Relaxed crystal structures

Ni11Ge2Se4 (P4mm), relaxed in r2SCAN+rVV10:
{"group": "P4mm", "cell": {"a": 3.572, "c": 18.1}, "sites": [["Ni", "1a", 0, 0, 0], ["Ni", "1a", 0, 0, 0.302], ["Ni", "1b", 0.5, 0.5, 0.5043], ["Ni", "2c", 0.5, 0, 0.0956], ["Ni", "2c", 0.5, 0, 0.4084], ["Ni", "2c", 0.5, 0, 0.5996], ["Ni", "2c", 0.5, 0, 0.9046], ["Ge", "1a", 0, 0, 0.503], ["Ge", "1b", 0.5, 0.5, 1], ["Se", "1a", 0, 0, 0.1765], ["Se", "1a", 0, 0, 0.8231], ["Se", "1b", 0.5, 0.5, 0.3191], ["Se", "1b", 0.5, 0.5, 0.681]]}

Ta7S12 (C2/m), relaxed in r2SCAN+D4:
{"group": "C2/m", "cell": {"a": 5.739, "b": 9.936, "c": 12.605, "beta": 98.71}, "sites": [["Ta", "2a", 0, 0, 0], ["Ta", "4i", 0.084, 0, 0.2529], ["Ta", "8j", 0.0834, 0.3334, 0.2508], ["S", "4i", 0.2099, 0, 0.6245], ["S", "4i", 0.2925, 0, 0.877], ["S", "8j", 0.2075, 0.1667, 0.1231], ["S", "8j", 0.2075, 0.3325, 0.6246]]}
